Relaxed point defects in Ta2N3 (Pnma)

Each is one defect in a periodic cell, named by the atoms that it adds and removes. Nearby atoms may have rearranged, and its site needn't be the most stable one. Unless it was free, the lattice is the bulk crystal's, which may come from another functional.

He in place of one N atom (HeN47Ta32, net moment 1.5 μB), relaxed in r2SCAN:
80
Lattice="0 5.9621 8.1478 0 5.9621 -8.1478 -8.1898 -5.9621 0" pbc="T T T"
N -1.024 5.207 -7.706
Ta -0.123 6.707 -6.441
He -5.836 0.745 -6.311
Ta -3.942 3.697 -5.633
N -1.765 3.73 -5.623
N -7.736 -0.713 -5.121
N -7.736 2.204 -5.121
N -5.118 2.181 -4.568
Ta -1.602 5.199 -4.054
Ta -1.56 2.248 -4.05
Ta -6.575 3.718 -3.917
Ta -6.554 0.745 -3.82
N -3.13 3.73 -3.708
N -3.145 6.707 -3.721
N -3.063 0.745 -3.64
N -0.373 3.725 -3.036
N -0.401 6.707 -3.038
Ta -4.279 -0.732 -2.619
Ta -4.279 2.222 -2.619
Ta -4.275 5.224 -2.637
N -6.392 -0.747 -2.369
N -6.392 2.237 -2.369
N -6.376 5.221 -2.355
N -2.282 2.247 -1.677
N -2.304 5.207 -1.686
N -2.304 8.208 -1.686
Ta -0.172 2.225 -1.46
Ta -0.208 5.22 -1.49
Ta -0.208 8.195 -1.49
N -4.474 -2.206 -1.087
N -4.474 3.697 -1.087
N -4.464 6.707 -1.065
N -4.461 0.745 -1.049
N -7.247 -2.216 -0.398
N -7.247 0.745 -0.394
N -7.247 3.707 -0.398
Ta -5.62 -3.62 -0.163
Ta -2.502 0.745 -0.178
Ta -5.62 5.111 -0.163
Ta -2.501 6.707 -0.15
Ta -2.503 3.718 -0.112
N -7.079 6.707 -0.079
Ta -2.503 9.697 -0.112
Ta -5.698 -0.727 -0.041
Ta -5.698 2.217 -0.041
N -1.024 2.246 0.442
N -1.034 5.213 0.436
N -1.034 8.202 0.436
N -3.703 -0.761 0.998
N -3.703 2.251 0.998
N -3.756 5.289 1.011
N -3.756 8.125 1.011
N -5.859 -2.286 1.479
Ta -8.011 -2.201 1.545
N -5.877 0.745 1.503
Ta -8.011 3.691 1.545
N -5.859 3.776 1.479
Ta -8.009 0.745 1.553
Ta -4.01 0.745 2.485
N -1.881 0.745 2.515
N -1.765 3.723 2.525
Ta -3.942 3.755 2.514
N -1.738 6.707 2.548
Ta -3.763 6.707 2.602
N -7.758 -0.753 3.067
N -7.758 2.244 3.067
N -5.133 -0.758 3.604
N -5.133 2.249 3.604
N -5.118 5.272 3.58
Ta -1.602 2.254 4.094
Ta -1.56 5.205 4.098
Ta -6.584 0.745 4.235
Ta -6.575 3.735 4.231
N -3.13 3.723 4.44
N -0.373 3.728 5.112
N -0.35 6.707 5.122
Ta -4.275 2.229 5.511
N -6.376 2.232 5.793
N -2.282 5.206 6.47
Ta -0.172 5.228 6.688
